Relaxed surfaces of Si3N4 (P63/m)

Miller indices refer to the conventional cell with roughly a = 7.6 Å, c = 2.9 Å. A slab's termination, or an adsorbate's site, needn't be the most stable one. Unless it was free, the lattice is the bulk crystal's, which may come from another functional.

A (11-20) slab (24 N and 18 Si atoms), relaxed in r2SCAN:
42
Lattice="2.903 0 0 0 13.162 0 0 0 25.1187" pbc="T T F"
N 2.177 1.461 7.092
Si 2.177 13.046 7.238
N 0.726 12.054 7.262
Si 2.177 2.857 8.024
N 0.726 3.899 7.973
N 0.726 8.884 8.271
Si 0.726 10.674 8.433
N 2.177 6.35 8.91
Si 2.177 8.128 8.969
Si 0.726 5.311 9.081
N 2.177 11.007 9.298
N 2.177 2.271 9.7
Si 0.726 2.716 10.5
N 0.726 4.481 10.613
N 2.177 8.67 10.654
Si 2.177 10.371 10.937
N 0.726 10.922 11.702
N 0.726 2.014 12.079
N 0.726 6.783 12.15
Si 2.177 7.7 12.071
Si 0.726 5.054 12.224
Si 2.177 1.527 12.895
N 2.177 4.567 13.039
Si 0.726 12.043 13.048
N 2.177 12.96 12.969
N 2.177 8.821 13.416
Si 0.726 9.372 14.182
N 2.177 2.1 14.505
N 0.726 11.074 14.465
Si 2.177 3.865 14.619
N 0.726 4.31 15.419
N 0.726 8.736 15.821
Si 2.177 1.27 16.038
N 0.726 0.231 16.209
Si 0.726 11.615 16.15
Si 2.177 9.069 16.686
N 2.177 10.859 16.847
N 2.177 2.682 17.146
Si 0.726 3.724 17.095
Si 0.726 6.697 17.881
N 2.177 7.689 17.857
N 0.726 5.12 18.027

A (12-30) slab (40 N and 30 Si atoms), relaxed in r2SCAN:
70
Lattice="2.903 0 0 0 20.1053 0 0 0 25.3278" pbc="T T F"
N 0.726 19.879 6.705
Si 2.177 0.761 6.784
N 2.177 2.332 6.806
N 2.177 9.811 6.946
N 0.726 16.721 7.157
N 2.177 14.155 7.549
Si 0.726 9.934 7.657
Si 2.177 15.918 7.723
Si 0.726 18.43 7.699
Si 2.177 3.393 8.099
Si 0.726 13.337 8.101
N 0.726 4.375 8.292
N 0.726 11.725 8.47
N 2.177 18.555 8.621
N 0.726 8.962 9.255
N 2.177 16.018 9.46
N 2.177 2.36 9.579
Si 0.726 5.487 9.676
N 2.177 6.487 9.736
Si 2.177 8.27 9.865
Si 0.726 11.827 10.147
N 0.726 13.72 10.083
Si 2.177 17.614 10.11
Si 0.726 2.623 10.477
Si 2.177 14.68 10.501
N 0.726 4.302 10.971
N 2.177 11.379 10.967
N 0.726 17.891 10.966
N 2.177 8.642 11.652
N 0.726 1.625 11.904
N 2.177 15.238 12.12
Si 2.177 10.229 12.277
Si 0.726 4.663 12.63
N 0.726 6.403 12.633
Si 0.726 18.544 12.597
Si 2.177 1.082 12.698
Si 2.177 7.306 12.731
N 2.177 19.446 12.695
Si 0.726 15.62 13.051
N 0.726 10.612 13.208
N 2.177 4.119 13.424
N 0.726 17.208 13.676
N 2.177 1.442 14.357
N 2.177 7.958 14.362
N 0.726 14.471 14.36
Si 0.726 11.17 14.827
Si 2.177 3.121 14.85
Si 0.726 8.236 15.218
N 2.177 12.13 15.245
Si 2.177 14.023 15.18
Si 0.726 17.58 15.463
N 0.726 19.362 15.592
Si 2.177 0.257 15.652
N 0.726 3.384 15.749
N 0.726 9.831 15.868
N 2.177 16.888 16.073
N 0.726 7.295 16.706
N 2.177 14.124 16.857
N 2.177 1.369 17.036
Si 0.726 2.352 17.229
Si 2.177 12.513 17.227
Si 2.177 7.42 17.629
Si 0.726 9.932 17.604
Si 2.177 15.916 17.671
N 0.726 11.695 17.779
N 2.177 9.129 18.171
N 0.726 16.039 18.382
N 0.726 3.413 18.522
Si 0.726 4.983 18.544
N 2.177 5.971 18.623

A (10-10) slab (32 N and 24 Si atoms), relaxed in r2SCAN with the first 16 atoms held:
56
Lattice="5.8059 0 0 2.903 7.5991 0 0 0 26.5154" pbc="T T F"
Si 3.629 4.011 11.921
Si 6.532 4.011 11.921
N 2.177 0 12.4
N 5.08 0 12.4
N 2.177 4.818 12.421
N 5.08 4.818 12.421
N 3.629 2.427 12.625
N 6.532 2.427 12.625
Si 2.177 1.591 13.074
Si 5.08 1.591 13.074
Si 5.08 6.22 13.441
Si 7.983 6.22 13.441
N 3.629 6.191 14.389
N 6.532 6.191 14.389
N 2.177 1.408 14.799
N 5.08 1.408 14.799
Si 2.295 3.536 7.266
Si 4.962 3.536 7.266
N 6.532 2.758 7.684
N 3.629 2.584 7.891
N 2.192 5.033 8.217
N 5.066 5.033 8.217
Si 6.532 5.155 9.146
Si 3.629 5.168 9.177
Si 6.532 2.245 9.447
Si 3.629 2.217 9.572
N 2.157 1.363 9.912
N 5.101 1.363 9.912
N 6.532 6.585 10.138
N 6.532 3.787 10.221
N 3.629 6.583 10.156
N 3.629 3.799 10.251
Si 5.077 7.392 10.664
Si 7.986 7.392 10.664
Si 3.629 1.264 15.736
Si 0.726 1.399 15.77
Si 6.532 5.938 16.114
Si 3.629 6.005 16.105
N 0.726 0.011 16.713
N 2.194 5.249 16.723
N 5.063 5.249 16.723
N 6.532 7.508 16.744
N 3.629 2.46 16.948
N 6.532 2.588 17.196
Si 2.279 2.492 18.02
Si 4.979 2.492 18.02
Si 0.726 0.226 18.431
Si 3.629 0.078 18.47
Si 2.265 5.284 18.507
Si 4.992 5.284 18.507
N 2.207 0.974 18.886
N 5.05 0.974 18.886
N 6.532 5.962 18.994
N 3.629 6.221 18.979
N 2.844 3.753 19.08
N 4.413 3.753 19.08

A (10-10) slab (16 N and 12 Si atoms), relaxed in r2SCAN:
28
Lattice="2.903 0 0 0 7.5991 0 0 0 25.6464" pbc="T T F"
N 0.726 6.229 7.18
N 0.726 3.362 7.343
Si 2.177 6.911 7.677
N 2.177 0.954 7.922
Si 0.726 1.95 8.149
Si 0.726 4.734 8.171
N 2.177 5.285 9.139
N 0.726 2.283 9.873
Si 2.177 2.371 10.775
Si 2.177 5.412 10.925
N 0.726 6.253 11.385
N 2.177 3.859 11.675
N 2.177 0.998 11.827
Si 0.726 0.166 12.251
Si 2.177 3.634 13.395
N 0.726 2.802 13.82
N 0.726 7.54 13.971
N 2.177 5.145 14.262
Si 0.726 5.987 14.721
Si 0.726 1.429 14.872
N 2.177 1.517 15.774
N 0.726 6.113 16.508
Si 2.177 1.85 17.497
Si 2.177 6.665 17.475
N 0.726 2.846 17.724
Si 0.726 4.488 17.969
N 2.177 0.437 18.303
N 2.177 5.17 18.467

A (11-20) slab (40 N and 30 Si atoms), relaxed in r2SCAN with the first 28 atoms held:
70
Lattice="2.903 0 0 0 13.162 0 0 0 32.7178" pbc="T T F"
Si 2.177 1.52 12.868
N 2.177 4.612 13.086
Si 0.726 12.009 13.08
N 2.177 12.957 13.051
N 2.177 8.754 13.441
Si 0.726 9.254 14.247
N 2.177 2.194 14.459
N 0.726 10.968 14.459
Si 2.177 3.908 14.671
N 0.726 4.408 15.478
Si 2.177 1.153 15.838
N 0.726 8.55 15.832
N 0.726 0.205 15.867
Si 0.726 11.642 16.05
Si 2.177 8.101 16.668
Si 0.726 5.428 16.88
N 2.177 6.376 16.851
N 2.177 11.193 16.886
N 2.177 2.173 17.24
Si 0.726 2.673 18.047
N 0.726 4.387 18.259
N 2.177 8.775 18.259
Si 2.177 10.489 18.47
N 0.726 10.989 19.277
N 0.726 1.969 19.632
Si 2.177 7.734 19.638
N 0.726 6.786 19.667
Si 0.726 5.061 19.849
N 2.177 1.474 7.082
Si 2.177 13.058 7.23
N 0.726 12.066 7.255
Si 2.177 2.869 8.015
N 0.726 3.912 7.979
N 0.726 8.891 8.271
Si 0.726 10.683 8.427
N 2.177 6.356 8.928
Si 2.177 8.139 8.974
Si 0.726 5.319 9.099
N 2.177 11.019 9.29
N 2.177 2.273 9.686
Si 0.726 2.714 10.484
N 0.726 4.471 10.631
N 2.177 8.689 10.654
Si 2.177 10.389 10.934
N 0.726 10.949 11.692
N 0.726 1.981 12.05
N 0.726 6.782 12.105
Si 2.177 7.7 12.06
Si 0.726 5.066 12.238
Si 2.177 1.515 20.48
N 2.177 12.961 20.612
N 2.177 4.6 20.668
Si 0.726 12.043 20.658
N 2.177 8.794 21.026
Si 0.726 9.354 21.784
N 2.177 2.11 22.087
N 0.726 11.054 22.063
Si 2.177 3.867 22.234
N 0.726 4.308 23.031
N 0.726 8.724 23.428
Si 2.177 1.262 23.619
Si 0.726 11.604 23.744
N 0.726 0.225 23.79
Si 2.177 9.06 24.291
N 2.177 10.852 24.447
N 2.177 2.669 24.739
Si 0.726 3.712 24.702
Si 0.726 6.685 25.488
N 2.177 7.677 25.463
N 0.726 5.107 25.636
